Relaxed structures from a DFT study of the 180° domain wall on (11-20) in wurtzite BeO

They can include metastable forms and reference structures, such as a clean host or a free molecule. Learned potentials proposed many of the starting structures, and made any amorphous part.

The unit cell (BeO), relaxed in r2SCAN+rVV10:
{"group": "P6_3mc", "cell": {"a": 2.58, "c": 4.422}, "sites": [["Be", "2b", "1/3", "2/3", 0.0642], ["O", "2b", "1/3", "2/3", 0.4358]]}

The unit cell (BeO), relaxed in LDA:
{"group": "P6_3mc", "cell": {"a": 2.558, "c": 4.392}, "sites": [["Be", "2b", "1/3", "2/3", 0.0647], ["O", "2b", "1/3", "2/3", 0.4353]]}

The unit cell (BeO), relaxed in HSE06:
{"group": "P6_3mc", "cell": {"a": 2.577, "c": 4.417}, "sites": [["Be", "2b", "1/3", "2/3", 0.0641], ["O", "2b", "1/3", "2/3", 0.4359]]}

The unit cell (BeO), relaxed in r2SCAN:
{"group": "P6_3mc", "cell": {"a": 2.583, "c": 4.428}, "sites": [["Be", "2b", "1/3", "2/3", 0.0641], ["O", "2b", "1/3", "2/3", 0.4359]]}

The unit cell (BeO), relaxed in PBEsol:
{"group": "P6_3mc", "cell": {"a": 2.584, "c": 4.433}, "sites": [["Be", "2b", "1/3", "2/3", 0.0645], ["O", "2b", "1/3", "2/3", 0.4355]]}
